Relaxed crystal structures

LaNi5Ge3 (Cmcm), relaxed in PBEsol:
{"group": "Cmcm", "cell": {"a": 3.741, "b": 11.975, "c": 11.74}, "sites": [["La", "4c", 0, 0.1639, 0.25], ["Ni", "4a", 0, 0, 0], ["Ni", "8f", 0, 0.1931, 0.5657], ["Ni", "8f", 0, 0.4494, 0.1445], ["Ge", "4c", 0, 0.8891, 0.25], ["Ge", "8f", 0, 0.3806, 0.5414]]}
